Relaxed surfaces of ZnTiO3 (R-3)

Miller indices refer to the conventional cell with roughly a = 5.1 Å, c = 13.9 Å. A slab's termination, or an adsorbate's site, needn't be the most stable one. Unless it was free, the lattice is the bulk crystal's, which may come from another functional.

A (0001) slab with H2O added as an adsorbate (2 H, 37 O, 12 Ti and 12 Zn atoms), relaxed in r2SCAN+U with the first 18 atoms held:
63
Lattice="0 8.7977 0 -7.6191 4.3989 0 0 0 23.1821" pbc="T T F"
Zn -2.539 4.399 6.695
Zn -5.079 8.8 6.694
Zn -0.001 8.797 6.697
O -0.971 1.578 6.941
O -3.429 2.774 6.932
O -5.766 4.446 6.93
O -0.686 4.446 6.931
O -3.511 5.975 6.94
O -5.967 7.174 6.93
O -0.89 7.171 6.932
O -3.226 8.844 6.93
O -6.052 10.376 6.938
Ti -0.001 2.932 7.764
Ti -2.543 7.331 7.764
Ti -5.084 11.729 7.764
Ti -2.545 1.469 8.23
Ti -5.084 5.866 8.228
Ti -0.006 5.867 8.231
O -1.584 2.858 9.108
O -4.37 4.337 9.111
O -6.767 5.994 9.112
O -1.684 6.003 9.111
O -4.125 7.254 9.103
O -6.906 8.735 9.108
O -1.829 8.74 9.112
O -4.225 10.402 9.108
O -6.662 11.654 9.1
Zn -2.551 4.403 9.994
Zn -5.084 8.801 9.997
Zn -0.006 8.788 10.008
Zn -5.078 2.94 10.677
Zn -0.008 2.93 10.666
Zn -2.54 7.34 10.708
O -0.858 1.338 11.597
O -3.268 2.995 11.597
O -6.025 4.47 11.605
O -0.96 4.475 11.567
O -3.409 5.713 11.554
O -5.806 7.391 11.558
O -0.699 7.409 11.553
O -3.504 8.897 11.566
O -5.937 10.132 11.559
Ti -5.077 5.892 12.447
Ti -0.004 5.876 12.445
Ti -2.542 10.256 12.474
Ti -2.522 4.415 12.894
Ti -5.079 8.813 12.904
Ti -0.01 8.797 12.929
O -1.569 5.781 13.691
O -4.388 7.301 13.696
O -6.737 8.964 13.739
O -1.855 2.904 13.764
O -4.155 4.607 13.838
O -6.644 5.749 13.757
O -1.667 8.929 13.764
O -4.116 10.162 13.751
O -6.928 11.683 13.753
Zn -5.066 2.968 13.938
Zn -7.615 7.33 13.952
Zn -2.554 7.34 14.274
H -3.746 5.668 15.411
O -3.188 6.259 15.967
H -2.455 5.697 16.243

A (0001) slab with NH3 added as an adsorbate (3 H, 1 N, 36 O, 12 Ti and 12 Zn atoms), relaxed in r2SCAN+U with the first 18 atoms held:
64
Lattice="0 8.7977 0 -7.6191 4.3989 0 0 0 23.1821" pbc="T T F"
Zn -2.539 4.399 6.695
Zn -5.079 8.8 6.694
Zn -0.001 8.797 6.697
O -0.971 1.578 6.941
O -3.429 2.774 6.932
O -5.766 4.446 6.93
O -0.686 4.446 6.931
O -3.511 5.975 6.94
O -5.967 7.174 6.93
O -0.89 7.171 6.932
O -3.226 8.844 6.93
O -6.052 10.376 6.938
Ti -0.001 2.932 7.764
Ti -2.543 7.331 7.764
Ti -5.084 11.729 7.764
Ti -2.545 1.469 8.23
Ti -5.084 5.866 8.228
Ti -0.006 5.867 8.231
O -1.585 2.86 9.105
O -4.371 4.337 9.111
O -6.767 5.998 9.11
O -1.684 5.999 9.111
O -4.124 7.254 9.103
O -6.905 8.737 9.113
O -1.83 8.739 9.113
O -4.226 10.401 9.108
O -6.662 11.654 9.101
Zn -2.553 4.4 10.003
Zn -5.081 8.8 10.004
Zn -0.006 8.793 10.003
Zn -5.084 2.939 10.672
Zn -0.005 2.94 10.663
Zn -2.544 7.339 10.704
O -0.863 1.346 11.577
O -3.27 2.996 11.581
O -6.039 4.475 11.592
O -0.961 4.475 11.583
O -3.411 5.722 11.558
O -5.81 7.396 11.575
O -0.707 7.402 11.556
O -3.519 8.893 11.564
O -5.944 10.145 11.585
Ti -5.077 5.875 12.457
Ti -0.015 5.875 12.457
Ti -2.546 10.259 12.457
Ti -2.545 4.417 12.913
Ti -5.081 8.797 12.915
Ti -0.02 8.804 12.913
O -1.587 5.773 13.72
O -4.39 7.291 13.731
O -1.671 8.952 13.728
O -1.873 2.897 13.763
O -4.195 4.574 13.772
O -6.659 5.752 13.754
O -6.735 8.968 13.763
O -4.115 10.148 13.763
O -6.96 11.692 13.774
Zn -0.012 2.939 13.905
Zn -5.093 11.737 13.894
Zn -2.552 7.336 14.262
N -2.496 7.325 16.326
H -1.654 6.858 16.637
H -3.298 6.837 16.706
H -2.493 8.273 16.683

A (0001) slab (36 O, 12 Ti and 12 Zn atoms), relaxed in r2SCAN+U with the first 18 atoms held:
60
Lattice="0 8.7977 0 -7.6191 4.3989 0 0 0 23.1821" pbc="T T F"
Zn -2.539 4.399 6.695
Zn -5.079 8.8 6.694
Zn -0.001 8.797 6.697
O -0.971 1.578 6.941
O -3.429 2.774 6.932
O -5.766 4.446 6.93
O -0.686 4.446 6.931
O -3.511 5.975 6.94
O -5.967 7.174 6.93
O -0.89 7.171 6.932
O -3.226 8.844 6.93
O -6.052 10.376 6.938
Ti -0.001 2.932 7.764
Ti -2.543 7.331 7.764
Ti -5.084 11.729 7.764
Ti -2.545 1.469 8.23
Ti -5.084 5.866 8.228
Ti -0.006 5.867 8.231
O -1.584 2.857 9.104
O -4.369 4.338 9.112
O -6.765 6.001 9.11
O -1.686 6 9.111
O -4.123 7.255 9.103
O -6.908 8.737 9.113
O -1.829 8.738 9.112
O -4.227 10.399 9.11
O -6.664 11.655 9.103
Zn -2.548 4.398 10.006
Zn -5.086 8.796 10.005
Zn -0.007 8.798 10.005
Zn -5.084 2.938 10.677
Zn -0.005 2.939 10.678
Zn -2.544 7.337 10.679
O -0.866 1.337 11.574
O -3.263 2.998 11.572
O -6.047 4.479 11.58
O -0.968 4.479 11.582
O -3.405 5.735 11.574
O -5.802 7.397 11.572
O -0.723 7.397 11.571
O -3.507 8.878 11.58
O -5.945 10.135 11.574
Ti -5.086 5.868 12.454
Ti -0.006 5.869 12.455
Ti -2.547 10.267 12.455
Ti -0.009 0.006 12.918
Ti -2.549 4.404 12.92
Ti -5.089 8.803 12.919
O -6.66 5.759 13.743
O -1.58 5.759 13.745
O -4.12 10.158 13.743
O -1.866 2.89 13.754
O -4.203 4.563 13.753
O -4.406 7.289 13.753
O -6.742 8.961 13.753
O -1.663 8.961 13.752
O -6.945 11.688 13.753
Zn -0.013 2.936 13.987
Zn -2.552 7.335 13.988
Zn -5.092 11.734 13.987
